Relaxed crystal structures

LaRhGa4 (Cmcm), relaxed in r2SCAN:
{"group": "Cmcm", "cell": {"a": 4.296, "b": 16.109, "c": 6.613}, "sites": [["La", "4c", 0, 0.3838, 0.25], ["Rh", "4c", 0, 0.7216, 0.25], ["Ga", "4a", 0, 0, 0], ["Ga", "4c", 0, 0.5715, 0.25], ["Ga", "8f", 0, 0.1861, 0.0537]]}

LaRhGa4 (Pmma), relaxed in r2SCAN:
{"group": "Pmma", "cell": {"a": 7.672, "b": 4.17, "c": 7.084}, "sites": [["La", "2e", 0.25, 0, 0.3739], ["Rh", "2e", 0.25, 0, 0.805], ["Ga", "2a", 0, 0, 0], ["Ga", "2f", 0.25, 0.5, 0.0465], ["Ga", "4j", 0.0648, 0.5, 0.693]]}

Y2Rh3Ga5 (Ibam), relaxed in r2SCAN:
{"group": "Ibam", "cell": {"a": 9.819, "b": 12.733, "c": 5.646}, "sites": [["Y", "8j", 0.2271, 0.3603, 0], ["Rh", "4a", 0, 0, 0.25], ["Rh", "8j", 0.088, 0.6491, 0], ["Ga", "4b", 0.5, 0, 0.25], ["Ga", "8g", 0, 0.2039, 0.25], ["Ga", "8j", 0.1758, 0.0889, 0]]}

BaRh2Ga3 (Cmcm), relaxed in r2SCAN:
{"group": "Cmcm", "cell": {"a": 10.683, "b": 7.689, "c": 5.687}, "sites": [["Ba", "4c", 0, 0.1512, 0.25], ["Rh", "8e", 0.3095, 0, 0], ["Ga", "4c", 0, 0.5788, 0.25], ["Ga", "8g", 0.2, 0.7808, 0.25]]}

ScRhGa3 (Pm-3m), relaxed in r2SCAN:
{"group": "Pm-3m", "cell": {"a": 6.221}, "sites": [["Sc", "3c", 0, 0.5, 0.5], ["Rh", "3d", 0.5, 0, 0], ["Ga", "1b", 0.5, 0.5, 0.5], ["Ga", "8g", 0.2175, 0.2175, 0.2175]]}

ScRhGa3 (Pnma), relaxed in r2SCAN:
{"group": "Pnma", "cell": {"a": 8.148, "b": 4.089, "c": 10.331}, "sites": [["Sc", "4c", 0.2845, 0.25, -0.0233], ["Rh", "4c", 0.8895, 0.25, 0.8504], ["Ga", "4c", 0.9414, 0.25, 0.0902], ["Ga", "4c", 0.1511, 0.25, 0.2911], ["Ga", "4c", 0.0939, 0.25, 0.677]]}
